Relaxed structures: P4/nmm Bi2OS2(001) on Fm-3m BaO(100)

1 cell of Bi2OS2(001) on 1 of BaO(100), with [010] along [011]; the film is strained by −1.3% and −1.3% in the plane and +1.2% along its normal. The learned potential PET-MAD placed the film on the substrate, for up to three pairs of terminations. DFT then relaxed up to 6 Å on each side of the interface, with the rest of the substrate held and the rest of the film rigid, and the same atoms of each slab alone.

The interface (7 Ba, 8 Bi, 11 O and 8 S atoms), relaxed in r2SCAN+rVV10:
34
Lattice="3.9007 0 0 0 3.9007 0 0 0 60.48" pbc="T T F"
Ba 3.9 3.9 7.826
O 1.946 1.942 7.965
O 3.893 0.004 10.498
Ba 1.953 1.954 10.556
Ba 0 0 13.336
O 1.95 1.95 13.336
O 0 0 16.095
Ba 1.95 1.95 16.095
Ba 0 0 18.853
O 1.95 1.95 18.853
Ba 1.954 1.95 21.622
O 0.003 0 21.658
O 1.957 1.949 24.309
Ba 0.005 0 24.36
S 0.02 3.897 27.61
Bi 1.968 1.947 27.758
S 1.972 1.947 30.266
Bi 0.022 3.897 31.623
O 0.022 1.947 32.895
O 1.973 3.897 32.897
Bi 1.973 1.946 34.168
S 0.022 3.897 35.549
Bi 0.025 3.899 38.059
S 1.977 1.947 38.475
S 0.02 3.896 41.412
Bi 1.97 1.946 41.829
S 1.971 1.946 44.339
Bi 0.022 3.897 45.718
O 0.022 1.947 46.989
O 1.973 3.897 46.991
Bi 1.973 1.946 48.263
S 0.023 3.899 49.624
Bi 0.016 3.9 52.117
S 1.978 1.95 52.524

The strained slab of P4/nmm Bi2OS2(001) alone (8 Bi, 4 O and 8 S atoms), relaxed in r2SCAN+rVV10:
20
Lattice="3.9007 0 0 0 3.9007 0 0 0 38.4" pbc="T T F"
S 0.044 3.895 6.591
Bi 1.985 1.946 7.021
S 1.984 1.945 9.511
Bi 0.035 3.894 10.877
O 0.034 1.944 12.149
O 1.985 3.894 12.151
Bi 1.985 1.944 13.423
S 0.035 3.895 14.803
Bi 0.038 3.896 17.313
S 1.99 1.945 17.73
S 0.033 3.893 20.667
Bi 1.982 1.943 21.084
S 1.984 1.944 23.593
Bi 0.035 3.894 24.972
O 0.034 1.944 26.243
O 1.985 3.894 26.245
Bi 1.985 1.944 27.517
S 0.035 3.896 28.878
Bi 0.029 3.897 31.371
S 1.99 1.947 31.778
